Relaxed structures: amorphous Zr56La27Hf12Si5 oxide

A learned potential made each cell by melting and quenching, and DFT then relaxed it at 0 K.

A cell of the glass, with its volume free (Hf4La10O67Si2Zr20), relaxed in r2SCAN+rVV10:
103
Lattice="11.2212 0 0 0 11.2212 0 0 0 11.2212" pbc="T T T"
O 0.716 0.867 0.339
O 5.501 9.909 0.277
O 0.994 6.944 0.572
O 11.075 9.401 0.608
O 1.271 4.265 0.789
Hf 10.128 0.087 0.95
O 6.46 1.909 0.903
O 9.621 4.945 1.01
Zr 2.91 5.981 0.975
O 3.788 7.75 0.977
O 8.079 10.386 1.013
Zr 2.223 2.243 1.051
Zr 3.642 9.749 1.362
La 7.517 3.932 1.466
O 3.733 3.711 1.554
O 3.274 0.651 1.793
O 9.591 1.876 1.813
O 6.724 7.869 2.189
O 9.358 7.767 2.31
Zr 0.035 8.08 2.279
O 2.095 9.08 2.542
Zr 7.003 9.871 2.692
O 1.421 2.53 2.855
La 10.757 4.027 2.894
O 3.834 5.853 2.916
O 10.406 10.779 2.878
Si 4.299 4.301 3.001
O 4.987 10.003 3.018
O 5.854 3.902 3.064
O 0.39 6.226 3.201
O 7.316 0.595 3.324
La 5.123 1.406 3.423
O 8.303 5.214 3.428
Hf 7.95 7.115 3.694
Zr 9.209 1.121 3.754
La 1.416 10.79 3.904
O 9.178 2.999 4.269
O 3.661 3.562 4.28
O 0.088 8.579 4.295
O 8.059 9.233 4.301
La 4.081 7.76 4.419
O 3.098 1.033 4.698
O 0.116 1.551 4.72
Hf 1.897 2.739 4.855
O 6.292 7.188 4.994
O 0.842 4.426 5.166
Zr 0.271 6.486 5.241
O 9.29 7.114 5.348
O 9.354 0.035 5.471
O 5.576 0.33 5.511
Zr 9.808 9.265 5.482
O 3.039 9.73 5.545
O 2.066 7.188 5.651
La 8.353 4.34 5.876
O 7.104 2.536 6.154
O 0.477 10.387 6.289
Zr 3.782 0.302 6.489
Hf 10.841 1.012 6.616
O 1.668 1.983 6.746
O 10.444 5.467 6.909
O 4.195 7.61 6.935
O 0.001 7.996 6.909
Zr 1.911 8.819 6.99
O 9.918 2.821 7.068
La 6.421 8.338 7.099
Zr 6.642 1.034 7.179
O 8.885 8.99 7.334
O 4.7 1.832 7.495
O 5.313 10.343 7.649
O 8.828 0.553 7.77
La 0.829 3.951 7.879
O 2.963 4.748 8.043
Zr 9.778 7.049 7.978
O 2.754 10.643 8.161
O 7.742 6.709 8.406
O 5.632 5.179 8.477
O 8.14 4.191 8.569
Zr 3.837 6.441 8.602
O 0.014 1.339 8.668
Zr 9.155 2.349 8.934
O 2.252 7.915 8.869
Zr 9.245 10.193 9.025
Si 7.126 5.328 9.097
O 7.062 1.851 9.19
O 0.191 10.034 9.191
O 0.026 6.367 9.327
La 4.576 3.058 9.371
O 5.256 8.012 9.391
Zr 4.429 9.942 9.492
O 7.345 9.915 9.53
Zr 1.512 0.432 9.648
O 10.551 3.611 9.8
O 9.665 8.225 9.795
O 4.948 0.6 9.961
O 2.532 2.17 10.152
Zr 0.578 8.316 10.209
O 9.121 0.655 10.395
O 3.671 5.511 10.504
O 7.07 5.476 10.719
O 2.666 10.058 10.72
Zr 6.808 0.454 10.85
Zr 11.041 5.121 10.977
La 7.063 8.002 11.054

A cell of the glass, with its volume free (Hf4La10O67Si2Zr20), relaxed in r2SCAN+rVV10:
103
Lattice="11.2054 0 0 0 11.2054 0 0 0 11.2054" pbc="T T T"
O 7.378 2.522 0.091
La 9.11 6.66 0.067
O 3.045 7.776 0.078
Zr 1.287 8.733 0.263
La 3.272 4.125 0.36
O 7.178 10.66 0.418
Zr 11.003 3.628 0.709
O 0.215 1.437 0.769
O 4.954 6.047 0.804
La 5.163 0.946 0.858
La 9.422 11.138 1.032
O 8.992 8.618 1.275
O 0.344 10.108 1.313
O 10.832 5.662 1.419
Si 7.944 2.972 1.568
O 2.694 1.322 1.658
Hf 7.04 8.87 1.73
O 7.661 4.554 1.833
O 9.523 2.773 1.873
O 4.925 3.343 1.873
Zr 3.831 7.546 1.864
O 1.445 3.915 2.038
O 5.018 9.233 2.016
O 1.555 7.633 2.128
Zr 5.803 5.112 2.377
Zr 1.071 0.485 2.605
O 7.291 1.916 2.619
O 6.863 7.023 2.643
O 3.341 5.666 2.826
Hf 1.068 5.686 2.861
O 2.405 10.121 2.966
O 7.767 10.289 3.127
O 10.085 0.405 3.166
O 5.034 0.458 3.151
La 3.437 2.572 3.94
O 3.801 7.966 3.895
O 10.454 8.22 3.9
Zr 1.257 8.7 4.006
Zr 6.815 0.65 4.129
O 1.207 1.783 4.144
Zr 4.113 10.084 4.142
O 10.863 5.144 4.209
La 8.788 6.441 4.153
O 5.404 5 4.338
La 10.048 2.554 4.54
Zr 9.523 9.977 4.564
O 1.58 6.766 4.675
O 0.355 10.392 4.702
O 8.224 4.173 5.014
Zr 3.744 6.125 5.056
O 8.101 8.487 5.086
O 3.533 0.572 5.238
O 5.848 2.248 5.226
O 2.536 4.45 5.349
O 5.839 10.208 5.412
O 8.354 0.516 5.502
O 2.562 9.381 5.558
Zr 6.476 4.054 5.985
Zr 0.683 5.443 6.149
O 0.036 3.558 6.183
O 4.664 7.679 6.248
Hf 6.499 8.394 6.271
O 7.267 6.325 6.358
La 1.549 0.322 6.491
O 10.523 1.36 6.737
O 4.795 5.04 6.754
O 9.78 9.809 6.755
O 10.361 6.745 6.909
O 2.485 6.424 6.999
La 5.098 1.042 7.242
O 3.258 2.405 7.325
Zr 2.869 8.363 7.258
Zr 8.986 0.315 7.609
Zr 3.161 4.315 7.728
O 6.732 3.029 7.791
Hf 8.621 5.974 7.777
O 1.099 9.073 7.867
O 9.347 4.165 7.977
O 3.423 10.617 7.951
Zr 11.048 2.891 8.12
O 1.14 4.548 8.059
O 7.061 0.089 8.228
O 6.606 8.517 8.21
Zr 10.427 8.613 8.33
O 0.996 1.252 8.78
O 9.339 1.818 9.044
O 3.847 8.452 9.041
O 8.966 7.404 9.062
O 7.362 5.342 9.346
O 9.203 10.131 9.301
Zr 8.004 3.339 9.435
O 3.902 4.901 9.496
Si 3.697 10.03 9.453
La 5.375 6.688 9.661
Zr 7.127 9.832 9.724
O 5.093 10.586 10.032
O 11.161 8.013 10.26
O 3.7 1.98 10.501
O 1.217 3.324 10.495
O 2.435 10.358 10.466
Zr 1.811 1.308 10.614
O 9.559 4.222 10.64
O 6.789 8.111 10.971

A cell of the glass, with its volume free (Hf5La10O67SiZr20), relaxed in r2SCAN+rVV10:
103
Lattice="11.3425 0 0 0 11.3425 0 0 0 11.3425" pbc="T T T"
Zr 6.15 1.691 0.103
O 8.064 5.472 0.12
O 8.089 8.553 0.23
O 9.166 2.508 0.274
O 2.234 2.047 0.369
O 4.79 3.287 0.442
O 5.948 10.901 0.647
O 2.087 6.131 0.79
O 5.461 6.759 0.887
O 8.912 0.019 1.204
O 3.459 8.696 1.168
O 11.097 4.996 1.49
La 6.302 4.562 1.614
O 2.907 11.22 1.63
O 0.312 0.907 1.692
Zr 7.39 9.985 1.722
O 6.833 2.185 1.96
La 9.424 6.757 1.995
Zr 10.682 10.513 2.042
Si 2.791 9.74 2.219
Zr 2.228 1.731 2.358
O 2.435 3.781 2.482
Hf 1.427 5.53 2.615
O 1.175 9.484 2.558
La 9.758 2.341 2.713
Zr 4.532 7.485 2.69
O 9.208 9.094 2.68
O 6.082 8.84 2.772
O 4.193 2.065 3.193
O 4.79 5.503 3.238
O 7.722 5.636 3.211
O 2.573 7.145 3.233
O 11.314 6.826 3.528
O 3.553 9.497 3.647
O 7.04 11.016 3.571
O 10.139 0.186 3.711
Zr 6.28 1.696 3.921
Hf 3.79 3.805 4.136
O 1.327 1.849 4.255
O 8.138 2.282 4.404
Zr 1.143 8.149 4.353
O 5.835 3.689 4.527
O 10.637 3.533 4.596
O 2.019 5.022 4.594
Zr 5.463 9.886 4.686
Zr 6.438 5.805 4.795
O 5.348 7.5 4.762
La 8.844 9.861 4.987
O 11.181 9.443 5.115
O 5.194 0.511 5.22
Hf 1.073 3.586 5.601
La 0.247 0.338 5.734
O 3.12 2.945 5.811
O 7.97 6.848 5.953
O 6.886 9.48 6.014
La 9.068 3.04 6.345
O 1.617 7.813 6.349
O 4.278 9.467 6.41
O 9.052 0.432 6.517
O 5.846 5.397 6.708
O 10.63 5.537 6.701
O 0.018 2.379 6.998
O 2.027 11.039 7.039
La 4.05 1.295 7.214
O 6.748 2.299 7.353
La 5.796 7.78 7.42
O 1.494 4.478 7.481
Hf 9.07 6.442 7.516
Zr 2.756 9.207 7.512
Zr 0.927 6.389 7.642
Zr 7.691 0.581 8.046
O 3.592 7.443 8.146
O 8.245 4.71 8.187
O 5.834 10.985 8.187
Zr 6.088 4.167 8.301
O 10.541 7.726 8.264
O 4.361 3.308 8.566
O 9.02 2.079 8.905
Zr 0.631 2.977 8.876
O 2.268 1.802 8.983
O 8.087 7.529 9.025
O 9.1 10.47 9.129
O 5.727 5.87 9.483
O 1.352 6.858 9.543
O 3.273 9.886 9.494
O 10.654 4.52 9.666
O 5.639 8.53 9.936
O 11.263 1.402 10.012
Zr 9.705 8.668 9.966
Zr 5.253 10.503 10.019
O 7.299 0.58 10.145
O 6.796 3.287 10.192
Zr 8.766 3.78 10.169
O 1.815 4.226 10.161
O 4.467 1.057 10.353
Zr 3.402 3.005 10.373
La 3.536 7.247 10.471
Zr 9.503 0.616 10.591
La 1.71 0.088 10.681
Zr 6.893 7.038 10.692
Hf 0.483 5.654 10.978
O 10.809 10.174 11.147
O 10.519 7.232 11.214

A cell of the glass, with its volume free (Hf4La8O64Si2Zr20), relaxed in r2SCAN+rVV10:
98
Lattice="10.9521 0 0 0 10.9521 0 0 0 10.9521" pbc="T T T"
Hf 9.033 2.636 0.121
O 2.091 0.541 0.319
O 6.957 3.009 0.273
O 6.913 9.442 0.422
Si 2.407 9.895 0.451
O 0.114 2.592 0.605
O 1.129 8.903 0.595
La 9.669 9.273 0.612
O 7.971 7.118 0.704
O 3.95 2.612 0.833
Si 6.489 7.894 0.89
O 8.646 0.831 1.033
La 3.356 5.148 0.995
O 0.533 5.175 1.295
Zr 9.348 5.789 1.571
O 3.476 9.968 1.655
O 5.974 0.914 1.839
Zr 5.802 2.998 1.963
O 9.28 3.766 2.078
O 5.43 5.006 2.07
Zr 3.25 1.097 2.16
O 10.418 7.335 2.288
O 2.966 6.984 2.398
O 6.021 7.777 2.465
Zr 0.318 3.231 2.758
O 9.277 9.82 2.84
O 1.483 1.517 2.95
O 2.165 4.354 3.024
Zr 1.224 6.436 3.168
La 8.139 0.752 3.316
O 8.111 5.894 3.259
O 4.311 2.515 3.433
O 7.151 3.193 3.379
La 3.989 8.747 3.657
Zr 6.108 5.934 3.765
O 3.613 0.074 3.953
O 9.8 2.257 3.975
O 10.517 5.061 4.001
O 1.209 8.243 4.165
Hf 8.708 4.058 4.34
La 9.58 8.205 4.349
O 6.407 10.598 4.649
Zr 2.982 3.872 4.902
Zr 4.966 1.202 5.037
O 1.003 3.199 5.047
O 4.833 4.682 5.025
O 5.39 7.35 5.032
O 1.847 6.009 5.146
La 1.309 0.802 5.339
O 7.264 5.326 5.549
O 6.651 2.329 5.693
O 3.265 2.025 5.764
O 7.903 8.483 5.951
O 10.878 9.74 5.982
O 2.748 9.559 6.114
Zr 0.343 4.824 6.223
Zr 1.473 8.04 6.213
O 9.484 3.699 6.283
O 10.495 6.868 6.306
Zr 6.974 10.236 6.548
Zr 6.052 3.909 6.696
Zr 6.536 7.147 6.756
O 5.294 0.374 6.884
O 8.574 0.453 6.949
O 2.27 4.425 6.955
O 0.039 1.247 7.605
O 5.915 8.841 7.638
O 5.288 5.808 7.723
Hf 8.92 2.339 7.78
O 4.475 3.313 7.838
O 2.714 7.237 7.873
Zr 10.192 10.274 7.87
O 0.548 8.554 8.126
La 3.915 10.008 8.112
O 7.415 3.621 8.168
O 7.881 6.428 8.176
Hf 3.413 5.286 8.329
O 10.934 5.296 8.254
Zr 9.718 7.094 8.265
O 2.642 1.055 8.694
O 8.922 8.966 8.684
O 10.197 2.917 9.292
O 8.178 1.344 9.532
Zr 0.892 1.485 9.634
Zr 3.942 2.404 9.588
Zr 1.548 7.77 9.701
O 5.154 0.775 9.822
O 1.981 3.364 9.788
O 10.815 10.697 9.82
La 6.741 5.294 9.946
O 4.469 4.511 9.984
O 2.158 5.892 9.994
O 3.054 9.161 10.099
Zr 0.324 4.636 10.167
O 10.607 7.037 10.178
O 9.163 4.764 10.677
Zr 6.782 0.495 10.935
O 5.484 7.101 10.864

A cell of the glass, with its volume free (Hf4La10O65Si2Zr19), relaxed in r2SCAN+rVV10:
100
Lattice="11.1237 0 0 0 11.1237 0 0 0 11.1237" pbc="T T T"
O 7.387 7.104 0.03
O 0.022 2.936 0.053
O 10.199 8.676 0.114
O 4.304 0.288 0.273
O 1.672 8.449 0.524
O 7.534 9.96 0.46
O 7.066 1.401 0.581
O 3.147 5.2 0.641
O 5.448 3.54 0.944
O 1.489 0.262 1.023
La 9.72 5.798 1.123
O 10.033 0.227 1.253
O 4.463 7.083 1.305
Zr 0.264 9.748 1.399
Zr 2.288 6.857 1.658
Zr 8.044 0.299 1.926
Zr 0.335 1.748 1.852
O 1.986 3.065 1.866
La 6.56 8.132 1.982
La 4.149 1.519 2.24
Zr 4.766 4.966 2.16
O 8.375 4.195 2.539
O 6.15 0.428 2.804
O 0.708 6.099 2.784
O 8.57 6.981 2.77
O 10.798 3.48 3.109
O 6.079 6.096 3.139
O 8.993 1.648 3.247
O 2.602 8.228 3.299
O 10.915 9.367 3.26
O 3.153 5.478 3.366
O 8.131 10.031 3.42
Si 9.229 3.222 3.524
O 5.164 9.072 3.644
O 3.152 10.879 3.569
O 0.416 0.828 3.654
O 5.114 3.554 3.665
Zr 1.58 4.222 3.743
Si 3.578 9.373 3.951
Zr 7.897 5.654 4.096
O 2.694 2.669 4.458
Zr 9.888 10.935 4.543
Zr 6.43 10.72 4.687
La 0.41 7.65 4.752
O 8.843 3.809 4.99
O 9.581 6.305 5.242
La 4.581 6.774 5.313
O 5.2 1.028 5.381
O 8.08 0.43 5.544
Zr 4.539 2.992 5.515
La 2.074 0.684 5.558
O 6.811 6.387 5.593
O 3.594 9.182 5.575
O 0.85 4.638 5.658
O 9.919 9.308 5.818
O 10.817 0.626 6.176
O 2.242 6.994 6.178
O 6.466 9.252 6.181
O 1.229 9.625 6.335
O 3.697 4.76 6.396
Zr 10.086 4.787 6.658
La 8.343 7.825 6.67
O 5.834 3.237 7.065
O 3.307 2.154 7.19
La 7.571 1.776 7.388
O 9.74 2.945 7.387
Hf 2.585 8.598 7.437
Zr 1.984 5.368 7.475
O 8.458 5.429 7.643
Hf 10.848 10.266 7.561
O 0.031 6.398 7.678
O 4.486 7.602 7.686
Zr 5.562 9.317 8.012
O 3.692 10.212 8.115
O 9.401 9.263 8.514
Zr 4.339 3.15 8.572
O 7.083 7.72 8.686
O 6.883 10.772 8.668
O 0.726 4.03 8.785
O 1.07 9.273 8.85
O 0.193 0.715 8.883
O 2.257 7.048 8.877
O 3.21 4.762 9.115
Zr 10.444 2.483 9.232
Hf 7.724 5.829 9.404
O 5.73 1.931 9.494
O 5.991 4.723 9.546
O 8.484 2.164 9.56
Zr 0.352 7.435 9.696
O 9.516 6.804 9.813
La 2.446 0.086 9.969
La 4.468 6.721 10.024
O 2.912 2.396 10.081
O 5.311 9.164 10.105
Zr 8.395 8.685 10.173
Zr 6.039 11.116 10.508
Hf 6.904 3.138 10.728
Zr 1.842 3.983 10.709
O 8.402 4.497 10.778
O 0.778 5.98 11.101

A cell of the glass, with its volume free (Hf4La10O67Si2Zr20), relaxed in r2SCAN+rVV10:
103
Lattice="11.1663 0 0 0 11.1663 0 0 0 11.1663" pbc="T T T"
Zr 8.588 5.707 0.199
O 0.88 1.633 0.299
O 6.998 6.999 0.281
Zr 9.966 1.14 0.469
Zr 0.562 4.091 0.623
Zr 5.14 6.42 0.796
O 3.153 5.651 0.936
O 4.412 8.361 0.857
Zr 4.85 0.566 1.237
O 7.781 4.077 1.204
O 1.889 9.051 1.184
O 10.281 3.087 1.399
O 0.507 5.943 1.383
O 10.939 10.725 1.408
Zr 1.722 0.138 1.52
O 5.52 2.433 1.529
Zr 3.857 3.649 1.519
La 10.674 8.284 1.531
O 6.38 10.626 1.849
O 8.545 1.212 1.882
Si 3.34 8.912 1.917
O 3.162 1.69 2.115
O 9.071 6.226 2.136
O 1.677 3.728 2.314
O 5.329 5.068 2.274
O 8.365 8.897 2.25
O 3.627 10.407 2.422
O 5.807 7.487 3.115
Zr 8.102 10.831 3.133
La 1.908 5.82 3.195
O 3.277 7.946 3.242
La 8.97 3.468 3.302
Hf 7.799 7.19 3.275
O 1.415 0.417 3.578
O 3.759 3.766 3.636
O 0.438 7.52 3.806
Zr 2.222 2.382 3.952
O 9.955 10.012 3.996
O 6.725 2.911 4.053
Si 4.618 7.632 4.225
Zr 5.589 4.482 4.337
O 0.206 2.521 4.398
O 7.446 5.499 4.399
O 9.048 1.298 4.52
Hf 10.9 0.516 4.776
O 7.071 10.744 4.786
O 4.138 6.243 4.918
O 8.698 7.755 4.994
Zr 10.641 8.479 5.17
O 4.875 8.847 5.21
O 9.979 4.567 5.268
O 3.249 1.6 5.54
O 1.954 4.02 5.72
O 0.792 9.831 5.89
La 7.098 1.783 5.979
La 3.251 10.373 5.997
O 5.206 3.679 6.245
Zr 8.822 5.913 6.293
O 0.408 1.083 6.532
Zr 0.049 3.181 6.482
La 6.951 9.264 6.561
O 6.864 6.952 6.743
La 2.111 6.378 6.816
O 10.74 7.181 6.781
O 5.279 11.111 6.882
Hf 3.392 3.008 7.001
O 7.825 4.287 7.077
O 9.46 10.481 7.254
O 3.011 8.276 7.369
O 9.499 2.298 7.516
O 10.743 4.735 7.777
Zr 0.255 10.426 7.9
O 3.602 4.892 7.962
O 1.58 2.835 8.093
La 6.032 5.465 8.114
O 6.961 1.735 8.379
O 8.801 6.263 8.429
O 2.254 10.9 8.375
O 3.937 1.896 8.649
Zr 9.087 3.89 8.722
O 7.223 10.342 8.682
Hf 5.411 0.416 8.827
Zr 8.725 0.595 8.794
Zr 10.662 6.809 9.029
O 0.358 8.723 8.995
O 11.034 0.678 9.311
O 1.579 6.277 9.277
Zr 1.941 1.473 9.588
La 2.965 8.806 9.668
O 4.973 9.805 9.689
O 7.446 4.556 9.871
Zr 3.133 5.158 9.921
O 4.498 6.665 9.927
O 8.805 2.302 10.21
O 10.25 4.856 10.343
O 8.902 10.826 10.621
O 6.048 0.947 10.749
O 2.405 3.453 10.792
O 9.712 7.437 10.762
O 5.027 4.236 10.871
O 3.104 0.245 11.048
La 7.077 9.451 10.994
Zr 6.787 2.958 11.086
